Relaxed point defects in SiC (R3m)

Each is one defect in a periodic cell, named by the atoms that it adds and removes. Nearby atoms may have rearranged, and its site needn't be the most stable one. Unless it was free, the lattice is the bulk crystal's, which may come from another functional.

One C vacancy (C175Si176, charge -2), loosely relaxed in r2SCAN:
351
Lattice="-12.3029 0 0 -6.1515 -10.6547 0 -6.1515 3.5516 27.7559" pbc="T T T"
Si -18.445 -10.648 0
Si -12.292 -10.65 0.006
Si -9.216 -10.649 0.009
Si -13.834 -7.986 0.005
Si -10.757 -7.986 0.008
Si -7.68 -7.985 0.004
Si -15.37 -5.319 0.006
Si -12.296 -5.321 0.008
Si -9.219 -5.321 0.006
Si -6.142 -5.319 0.004
Si -13.831 -2.655 0.009
Si -10.756 -2.657 0.004
Si -7.679 -2.658 0.004
Si -4.603 -2.656 0.008
C -16.905 -7.969 1.866
C -13.831 -7.984 1.888
C -10.754 -7.984 1.893
C -7.677 -7.979 1.883
C -15.364 -5.313 1.891
C -12.293 -5.319 1.893
C -9.215 -5.319 1.888
C -6.138 -5.315 1.887
C -10.75 -2.656 1.883
C -7.673 -2.656 1.887
C -4.596 -2.652 1.893
C -13.824 -2.649 1.891
C -12.283 0.013 1.874
C -9.203 0.001 1.865
C -6.133 0.007 1.89
C -3.056 0.009 1.891
Si -13.829 -9.764 2.524
Si -10.745 -9.762 2.534
Si -7.663 -9.756 2.532
Si -16.887 -9.749 2.49
Si -15.371 -7.093 2.524
Si -12.295 -7.098 2.529
Si -9.215 -7.097 2.527
Si -6.141 -7.094 2.521
Si -13.827 -4.423 2.534
Si -10.754 -4.43 2.527
Si -7.678 -4.432 2.526
Si -4.601 -4.428 2.528
Si -12.281 -1.757 2.533
Si -9.215 -1.77 2.521
Si -6.137 -1.769 2.528
Si -3.055 -1.763 2.533
C -16.845 -9.726 4.328
C -13.819 -9.766 4.412
C -10.736 -9.764 4.428
C -7.653 -9.747 4.414
C -15.366 -7.085 4.413
C -12.296 -7.1 4.42
C -9.22 -7.095 4.415
C -6.143 -7.09 4.404
C -13.824 -4.417 4.428
C -10.754 -4.438 4.415
C -7.677 -4.433 4.417
C -4.598 -4.425 4.419
C -12.267 -1.754 4.415
C -9.212 -1.776 4.404
C -6.131 -1.769 4.419
C -3.047 -1.76 4.425
Si -16.908 -7.991 5.047
Si -13.84 -7.991 5.045
Si -6.136 -5.32 5.048
Si -7.675 -2.654 5.048
Si -9.224 0.007 5.047
Si -10.753 -7.985 5.053
Si -7.677 -7.98 5.06
Si -15.362 -5.315 5.054
Si -12.291 -5.32 5.052
Si -9.217 -5.322 5.052
Si -10.749 -2.658 5.06
Si -13.793 -2.625 5.066
Si -4.584 -2.647 5.054
Si -6.132 0.008 5.053
Si -3.018 0.021 5.065
Si -12.192 0.065 5.085
C -16.974 -8.04 6.914
C -13.86 -8.002 6.937
C -10.771 -7.984 6.948
C -7.72 -7.92 6.943
C -15.37 -5.328 6.947
C -12.299 -5.337 6.948
C -9.221 -5.325 6.945
C -6.138 -5.308 6.942
C -10.719 -2.726 6.943
C -7.666 -2.662 6.942
C -4.574 -2.641 6.95
C -9.302 -0.026 6.913
C -6.146 0.007 6.946
C -13.77 -2.607 6.962
C -2.985 0.03 6.962
Si -11.292 0.59 7.412
Si -18.453 -7.106 7.548
Si -9.23 -1.775 7.548
Si -19.845 -9.675 7.644
Si -15.432 -7.159 7.551
Si -12.325 -7.116 7.567
Si -9.234 -7.089 7.571
Si -10.756 -4.454 7.571
Si -16.902 -4.43 7.564
Si -13.819 -4.418 7.572
Si -7.683 -4.436 7.564
Si -6.135 -1.77 7.564
Si -15.321 -1.746 7.578
Si -12.155 -1.7 7.643
Si -7.766 0.869 7.551
Si -4.581 0.894 7.572
C -10.837 0.846 9.44
C -18.475 -7.108 9.461
C -15.408 -7.128 9.458
C -12.324 -7.116 9.469
C -9.245 -7.104 9.475
C -13.854 -4.455 9.473
C -10.773 -4.456 9.475
C -16.923 -4.442 9.467
C -7.697 -4.444 9.469
C -15.377 -1.776 9.481
C -12.313 -1.824 9.549
C -9.241 -1.792 9.461
C -6.156 -1.781 9.467
C -13.886 0.901 9.548
C -7.725 0.873 9.457
C -4.633 0.882 9.472
Si -16.951 -8.045 10.049
Si -9.29 -0.004 10.049
Si -13.868 -8.007 10.076
Si -10.779 -7.997 10.089
Si -7.707 -7.991 10.107
Si -15.393 -5.35 10.077
Si -12.313 -5.338 10.088
Si -9.235 -5.333 10.091
Si -6.158 -5.338 10.081
Si -13.845 -2.684 10.109
Si -10.773 -2.681 10.107
Si -7.701 -2.665 10.081
Si -4.614 -2.665 10.086
Si -12.332 -0.018 10.111
Si -6.178 -0.002 10.076
Si -3.094 0.004 10.108
C -20.004 -7.988 12.01
C -16.933 -8.003 11.981
C -13.854 -8 11.985
C -10.775 -7.996 11.995
C -18.462 -5.333 11.99
C -15.389 -5.339 11.987
C -12.312 -5.335 11.995
C -9.234 -5.332 11.997
C -16.925 -2.67 11.993
C -13.858 -2.678 12.013
C -10.767 -2.676 12.011
C -7.697 -2.668 11.99
C -15.399 -0.009 12.012
C -12.324 -0.013 12.021
C -9.245 -0.009 11.981
C -6.166 -0.005 11.987
Si -18.461 -7.111 12.61
Si -15.398 -7.118 12.601
Si -12.317 -7.113 12.608
Si -9.237 -7.107 12.618
Si -13.854 -4.452 12.615
Si -16.925 -4.447 12.606
Si -10.773 -4.447 12.617
Si -7.696 -4.445 12.609
Si -15.391 -1.784 12.621
Si -12.315 -1.787 12.619
Si -9.236 -1.78 12.61
Si -6.162 -1.781 12.607
Si -13.855 0.882 12.618
Si -10.782 0.877 12.605
Si -7.711 0.877 12.6
Si -4.63 0.88 12.614
C -18.462 -7.108 14.517
C -15.389 -7.111 14.511
C -12.314 -7.111 14.514
C -9.239 -7.108 14.521
C -16.924 -4.445 14.513
C -13.851 -4.45 14.519
C -10.774 -4.448 14.521
C -7.697 -4.445 14.515
C -15.389 -1.782 14.524
C -12.313 -1.786 14.524
C -9.234 -1.781 14.517
C -6.16 -1.781 14.514
C -13.853 0.883 14.524
C -10.774 0.882 14.517
C -7.7 0.881 14.51
C -4.627 0.883 14.519
Si -20 -7.995 15.137
Si -16.925 -7.997 15.135
Si -13.851 -7.998 15.132
Si -10.775 -7.996 15.137
Si -18.461 -5.333 15.135
Si -15.387 -5.335 15.135
Si -12.312 -5.335 15.137
Si -9.235 -5.332 15.138
Si -16.924 -2.669 15.137
Si -13.849 -2.671 15.139
Si -10.772 -2.669 15.137
Si -7.697 -2.668 15.135
Si -15.389 -0.004 15.139
Si -12.312 -0.005 15.136
Si -9.236 -0.005 15.134
Si -6.162 -0.004 15.135
C -19.998 -7.992 17.04
C -16.922 -7.994 17.039
C -13.847 -7.994 17.036
C -10.771 -7.993 17.04
C -18.459 -5.33 17.038
C -15.385 -5.331 17.038
C -12.308 -5.331 17.039
C -9.232 -5.33 17.04
C -16.923 -2.667 17.039
C -13.847 -2.668 17.041
C -10.77 -2.667 17.04
C -7.694 -2.667 17.038
C -15.385 -0.002 17.041
C -12.309 -0.003 17.04
C -9.233 -0.003 17.038
C -6.158 -0.003 17.038
Si -21.536 -7.106 17.663
Si -18.46 -7.106 17.661
Si -15.385 -7.107 17.661
Si -12.31 -7.107 17.662
Si -19.997 -4.442 17.662
Si -16.923 -4.443 17.662
Si -13.847 -4.443 17.662
Si -10.771 -4.443 17.662
Si -18.461 -1.779 17.662
Si -15.385 -1.779 17.662
Si -12.309 -1.779 17.662
Si -9.233 -1.779 17.661
Si -16.923 0.885 17.662
Si -13.847 0.885 17.662
Si -10.771 0.884 17.661
Si -7.696 0.884 17.661
C -21.534 -7.105 19.562
C -18.458 -7.105 19.561
C -15.383 -7.105 19.561
C -12.307 -7.105 19.561
C -19.996 -4.441 19.561
C -16.92 -4.441 19.561
C -13.845 -4.442 19.561
C -10.769 -4.441 19.561
C -18.458 -1.777 19.561
C -15.383 -1.778 19.561
C -12.307 -1.777 19.562
C -9.231 -1.777 19.561
C -16.921 0.886 19.561
C -13.845 0.886 19.561
C -10.769 0.886 19.561
C -7.694 0.887 19.56
Si -19.995 -7.991 20.187
Si -16.919 -7.992 20.188
Si -13.844 -7.992 20.188
Si -10.768 -7.992 20.188
Si -18.457 -5.328 20.187
Si -15.382 -5.328 20.188
Si -12.306 -5.328 20.187
Si -9.23 -5.327 20.188
Si -16.919 -2.664 20.188
Si -13.844 -2.664 20.188
Si -10.768 -2.664 20.187
Si -7.692 -2.664 20.188
Si -15.382 -0.001 20.187
Si -12.306 0 20.187
Si -9.23 0 20.187
Si -6.155 0 20.188
C -21.529 -5.325 22.083
C -18.453 -5.325 22.083
C -15.378 -5.325 22.084
C -12.302 -5.325 22.083
C -19.991 -2.661 22.083
C -16.916 -2.661 22.084
C -13.84 -2.661 22.083
C -10.764 -2.661 22.083
C -18.454 0.002 22.083
C -15.378 0.002 22.083
C -12.301 0.002 22.083
C -9.226 0.003 22.083
C -16.915 2.666 22.083
C -13.839 2.666 22.083
C -10.763 2.666 22.083
C -7.688 2.666 22.083
Si -21.529 -7.101 22.713
Si -18.453 -7.101 22.713
Si -15.378 -7.101 22.714
Si -12.302 -7.101 22.713
Si -19.991 -4.437 22.713
Si -16.916 -4.437 22.714
Si -13.84 -4.437 22.713
Si -10.764 -4.437 22.713
Si -18.454 -1.774 22.715
Si -15.378 -1.774 22.714
Si -12.302 -1.773 22.713
Si -9.226 -1.773 22.713
Si -16.916 0.889 22.713
Si -13.84 0.89 22.712
Si -10.764 0.89 22.714
Si -7.689 0.89 22.714
C -21.526 -7.1 24.604
C -18.449 -7.099 24.605
C -15.375 -7.099 24.606
C -12.3 -7.1 24.604
C -19.988 -4.436 24.606
C -16.913 -4.436 24.607
C -13.838 -4.436 24.605
C -10.761 -4.435 24.604
C -18.451 -1.773 24.608
C -15.376 -1.773 24.606
C -12.3 -1.772 24.605
C -9.223 -1.771 24.605
C -16.913 0.89 24.605
C -13.837 0.89 24.604
C -10.761 0.892 24.606
C -7.686 0.891 24.606
Si -21.525 -5.323 25.237
Si -18.45 -5.323 25.24
Si -15.374 -5.323 25.241
Si -12.298 -5.322 25.237
Si -19.988 -2.659 25.241
Si -16.912 -2.659 25.242
Si -13.836 -2.659 25.239
Si -10.76 -2.657 25.237
Si -18.45 0.004 25.241
Si -15.373 0.004 25.239
Si -12.297 0.005 25.239
Si -9.222 0.005 25.241
Si -16.912 2.667 25.237
Si -13.833 2.667 25.236
Si -10.759 2.668 25.241
Si -7.684 2.668 25.24
C -21.521 -5.321 27.125
C -18.446 -5.321 27.132
C -15.371 -5.32 27.132
C -12.294 -5.319 27.124
C -19.984 -2.657 27.132
C -16.909 -2.658 27.134
C -13.832 -2.656 27.13
C -10.755 -2.651 27.125
C -18.446 0.006 27.132
C -15.369 0.006 27.129
C -12.292 0.008 27.13
C -9.217 0.008 27.131
C -16.907 2.669 27.125
C -13.827 2.668 27.124
C -10.754 2.671 27.132
C -7.68 2.67 27.128
Si -21.517 -7.101 27.75
Si -10.757 -4.427 27.751

One C vacancy (C175Si176, charge -1, atomic moments summing to 0.4 μB), loosely relaxed in r2SCAN:
351
Lattice="-12.3029 0 0 -6.1515 -10.6547 0 -6.1515 3.5516 27.7559" pbc="T T T"
Si -16.934 -8.038 0.036
Si -13.849 -8.005 0.007
Si -10.766 -8.002 0.007
Si -7.685 -8.02 0.029
Si -15.39 -5.353 0.005
Si -12.305 -5.338 0
Si -9.222 -5.345 0.004
Si -6.153 -5.342 0.007
Si -7.688 -2.675 0
Si -4.616 -2.674 0.001
Si -9.248 -0.016 0.013
Si -6.159 -0.009 0.006
Si -3.073 -0.016 0.007
Si -12.348 -0.209 0.116
C -16.929 -7.994 1.917
C -13.847 -7.987 1.896
C -10.767 -7.982 1.896
C -7.703 -7.933 1.905
C -15.377 -5.324 1.894
C -12.302 -5.324 1.888
C -9.229 -5.319 1.893
C -6.146 -5.311 1.897
C -10.725 -2.687 1.863
C -7.679 -2.656 1.89
C -4.602 -2.65 1.891
C -13.838 -2.647 1.87
C -9.264 0.009 1.9
C -6.152 0.009 1.896
C -3.042 0.019 1.896
Si -12.237 -1.636 2.285
Si -13.863 -9.761 2.521
Si -10.746 -9.757 2.522
Si -7.588 -9.702 2.532
Si -15.387 -7.106 2.529
Si -12.308 -7.097 2.52
Si -9.233 -7.085 2.527
Si -6.155 -7.085 2.528
Si -13.83 -4.415 2.511
Si -10.765 -4.427 2.509
Si -7.691 -4.43 2.517
Si -4.608 -4.425 2.518
Si -9.228 -1.768 2.507
Si -6.144 -1.767 2.516
Si -3.055 -1.754 2.508
Si -17.03 -9.786 2.613
C -12.299 -1.705 4.325
C -13.84 -9.751 4.421
C -10.764 -9.749 4.42
C -15.374 -7.08 4.427
C -12.303 -7.087 4.419
C -9.232 -7.078 4.425
C -6.15 -7.082 4.429
C -13.833 -4.414 4.409
C -10.768 -4.415 4.408
C -7.689 -4.422 4.418
C -4.61 -4.421 4.418
C -9.221 -1.754 4.409
C -6.149 -1.761 4.417
C -3.076 -1.752 4.409
C -16.897 -9.729 4.493
C -7.695 -9.731 4.45
Si -13.84 -7.974 5.044
Si -10.763 -7.973 5.043
Si -15.37 -5.301 5.038
Si -12.3 -5.305 5.034
Si -9.231 -5.301 5.04
Si -6.149 -5.307 5.043
Si -13.82 -2.619 4.994
Si -10.777 -2.621 4.995
Si -7.689 -2.645 5.037
Si -4.606 -2.643 5.036
Si -12.302 0.032 5.039
Si -6.148 0.017 5.038
Si -3.07 0.026 5.038
Si -16.909 -7.961 5.063
Si -7.693 -7.965 5.051
Si -9.22 0.02 5.054
C -13.838 -7.975 6.945
C -10.763 -7.974 6.944
C -15.373 -5.306 6.94
C -12.301 -5.311 6.936
C -9.226 -5.306 6.941
C -6.149 -5.307 6.945
C -13.83 -2.639 6.917
C -10.77 -2.639 6.918
C -7.687 -2.646 6.939
C -4.609 -2.645 6.938
C -12.302 0.018 6.948
C -6.148 0.017 6.94
C -3.075 0.017 6.943
C -16.914 -7.964 6.96
C -7.687 -7.967 6.953
C -9.219 0.015 6.953
Si -18.453 -7.082 7.574
Si -15.374 -7.083 7.57
Si -12.301 -7.086 7.564
Si -9.227 -7.084 7.567
Si -16.913 -4.421 7.563
Si -13.836 -4.415 7.553
Si -10.766 -4.416 7.553
Si -7.689 -4.421 7.563
Si -15.372 -1.759 7.555
Si -12.301 -1.755 7.558
Si -9.229 -1.761 7.559
Si -6.149 -1.759 7.562
Si -13.84 0.906 7.565
Si -10.763 0.905 7.565
Si -7.685 0.903 7.569
Si -4.611 0.902 7.565
C -18.454 -7.089 9.472
C -15.376 -7.089 9.469
C -12.302 -7.09 9.465
C -9.228 -7.09 9.467
C -16.915 -4.427 9.464
C -13.839 -4.424 9.458
C -10.765 -4.424 9.458
C -7.689 -4.427 9.465
C -15.375 -1.765 9.46
C -12.302 -1.764 9.462
C -9.228 -1.766 9.463
C -6.15 -1.764 9.464
C -13.84 0.902 9.468
C -10.764 0.901 9.468
C -7.687 0.901 9.468
C -4.612 0.9 9.466
Si -16.914 -7.978 10.091
Si -13.838 -7.978 10.091
Si -10.764 -7.979 10.09
Si -7.689 -7.978 10.092
Si -15.375 -5.313 10.087
Si -12.301 -5.313 10.085
Si -9.227 -5.313 10.087
Si -6.15 -5.314 10.091
Si -13.838 -2.651 10.087
Si -10.765 -2.651 10.088
Si -7.688 -2.652 10.087
Si -4.61 -2.651 10.087
Si -12.301 0.012 10.088
Si -9.226 0.012 10.088
Si -6.149 0.012 10.089
Si -3.073 0.011 10.088
C -19.99 -7.983 11.991
C -16.914 -7.982 11.99
C -13.837 -7.983 11.99
C -10.763 -7.983 11.989
C -18.452 -5.318 11.99
C -15.375 -5.318 11.987
C -12.3 -5.319 11.986
C -9.225 -5.319 11.987
C -16.913 -2.655 11.987
C -13.838 -2.655 11.988
C -10.763 -2.656 11.988
C -7.687 -2.655 11.988
C -15.376 0.007 11.989
C -12.301 0.008 11.989
C -9.225 0.007 11.989
C -6.149 0.007 11.988
Si -18.453 -7.096 12.615
Si -15.377 -7.096 12.614
Si -12.301 -7.096 12.614
Si -9.226 -7.096 12.614
Si -16.914 -4.432 12.614
Si -13.839 -4.433 12.613
Si -10.764 -4.433 12.614
Si -7.688 -4.433 12.614
Si -15.377 -1.77 12.614
Si -12.301 -1.769 12.614
Si -9.226 -1.77 12.615
Si -6.149 -1.769 12.614
Si -13.84 0.894 12.615
Si -10.763 0.894 12.614
Si -7.688 0.894 12.614
Si -4.612 0.894 12.614
C -18.454 -7.102 14.513
C -15.378 -7.102 14.512
C -12.303 -7.102 14.513
C -9.227 -7.102 14.512
C -16.916 -4.438 14.512
C -13.84 -4.438 14.512
C -10.765 -4.438 14.512
C -7.689 -4.438 14.512
C -15.378 -1.775 14.513
C -12.303 -1.775 14.512
C -9.227 -1.775 14.513
C -6.151 -1.775 14.512
C -13.841 0.889 14.513
C -10.765 0.889 14.513
C -7.689 0.889 14.513
C -4.613 0.889 14.513
Si -19.992 -7.99 15.14
Si -16.915 -7.99 15.14
Si -13.84 -7.99 15.14
Si -10.764 -7.99 15.14
Si -18.454 -5.326 15.14
Si -15.378 -5.326 15.139
Si -12.302 -5.326 15.14
Si -9.226 -5.326 15.14
Si -16.915 -2.663 15.14
Si -13.84 -2.663 15.14
Si -10.764 -2.663 15.141
Si -7.688 -2.663 15.141
Si -15.378 0.001 15.14
Si -12.302 0.001 15.14
Si -9.227 0.001 15.14
Si -6.151 0.001 15.139
C -19.992 -7.994 17.038
C -16.916 -7.994 17.037
C -13.84 -7.995 17.038
C -10.765 -7.995 17.037
C -18.454 -5.33 17.037
C -15.378 -5.331 17.037
C -12.302 -5.331 17.038
C -9.227 -5.331 17.037
C -16.916 -2.667 17.038
C -13.84 -2.667 17.038
C -10.765 -2.668 17.038
C -7.689 -2.667 17.038
C -15.378 -0.004 17.037
C -12.303 -0.004 17.037
C -9.227 -0.004 17.038
C -6.151 -0.004 17.037
Si -21.531 -7.108 17.667
Si -18.455 -7.108 17.666
Si -15.38 -7.108 17.667
Si -12.304 -7.109 17.667
Si -19.994 -4.445 17.667
Si -16.917 -4.445 17.667
Si -13.841 -4.445 17.667
Si -10.766 -4.445 17.667
Si -18.455 -1.781 17.666
Si -15.379 -1.781 17.667
Si -12.304 -1.781 17.668
Si -9.228 -1.782 17.667
Si -16.917 0.882 17.666
Si -13.841 0.883 17.667
Si -10.766 0.883 17.666
Si -7.69 0.882 17.666
C -21.533 -7.113 19.562
C -18.457 -7.113 19.561
C -15.381 -7.113 19.562
C -12.305 -7.114 19.562
C -19.995 -4.45 19.563
C -13.842 -4.451 19.562
C -10.768 -4.451 19.563
C -16.919 -4.45 19.562
C -18.457 -1.787 19.561
C -15.38 -1.787 19.563
C -12.305 -1.787 19.564
C -9.23 -1.788 19.563
C -16.918 0.877 19.561
C -13.843 0.878 19.562
C -10.768 0.877 19.561
C -7.692 0.877 19.561
Si -19.994 -8.001 20.192
Si -16.919 -8.001 20.191
Si -13.843 -8.002 20.193
Si -10.767 -8.002 20.193
Si -18.456 -5.337 20.193
Si -15.379 -5.336 20.194
Si -12.305 -5.339 20.195
Si -9.23 -5.337 20.195
Si -16.918 -2.674 20.193
Si -13.841 -2.677 20.195
Si -10.767 -2.677 20.196
Si -7.691 -2.674 20.193
Si -15.379 -0.011 20.192
Si -12.305 -0.011 20.192
Si -9.23 -0.012 20.191
Si -6.153 -0.011 20.19
C -21.534 -5.341 22.09
C -18.456 -5.341 22.087
C -15.379 -5.34 22.088
C -12.305 -5.346 22.088
C -19.995 -2.679 22.087
C -16.918 -2.679 22.086
C -13.84 -2.683 22.091
C -10.768 -2.684 22.091
C -18.456 -0.016 22.081
C -15.378 -0.016 22.085
C -12.305 -0.016 22.086
C -9.231 -0.018 22.084
C -16.918 2.648 22.085
C -10.769 2.649 22.084
C -7.693 2.648 22.085
C -13.842 2.651 22.085
Si -21.533 -7.118 22.718
Si -18.457 -7.118 22.718
Si -15.384 -7.117 22.715
Si -12.306 -7.122 22.721
Si -19.997 -4.455 22.72
Si -16.918 -4.455 22.72
Si -13.838 -4.461 22.729
Si -10.774 -4.462 22.73
Si -18.457 -1.792 22.717
Si -15.379 -1.794 22.717
Si -12.305 -1.793 22.721
Si -9.232 -1.795 22.719
Si -16.919 0.87 22.715
Si -13.842 0.874 22.716
Si -10.768 0.873 22.716
Si -7.693 0.868 22.712
C -21.534 -7.119 24.607
C -18.46 -7.119 24.611
C -15.388 -7.118 24.601
C -12.31 -7.137 24.609
C -19.999 -4.458 24.613
C -16.919 -4.457 24.613
C -13.835 -4.469 24.63
C -10.781 -4.472 24.63
C -18.458 -1.797 24.609
C -15.378 -1.8 24.607
C -12.305 -1.796 24.614
C -9.237 -1.802 24.611
C -16.918 0.862 24.604
C -13.842 0.872 24.607
C -10.77 0.871 24.608
C -7.697 0.859 24.599
Si -18.458 -5.342 25.244
Si -15.38 -5.347 25.249
Si -19.997 -2.681 25.243
Si -16.918 -2.68 25.242
Si -13.839 -2.688 25.248
Si -18.458 -0.018 25.236
Si -15.375 -0.022 25.234
Si -12.305 -0.017 25.241
Si -9.235 -0.024 25.237
Si -16.918 2.64 25.24
Si -13.847 2.65 25.244
Si -10.768 2.65 25.243
Si -7.704 2.636 25.228
Si -12.308 -5.385 25.292
Si -21.536 -5.346 25.251
Si -10.773 -2.693 25.253
C -21.536 -5.344 27.143
C -18.458 -5.336 27.138
C -15.38 -5.341 27.142
C -19.995 -2.679 27.136
C -16.916 -2.676 27.135
C -13.834 -2.689 27.139
C -10.777 -2.702 27.147
C -18.456 -0.015 27.127
C -15.362 -0.028 27.12
C -12.303 -0.014 27.133
C -9.244 -0.034 27.127
C -16.899 2.624 27.113
C -7.742 2.611 27.091
C -13.848 2.655 27.139
C -10.774 2.655 27.138
C -12.311 -5.425 27.221
Si -16.897 0.86 27.742
Si -7.711 0.861 27.744
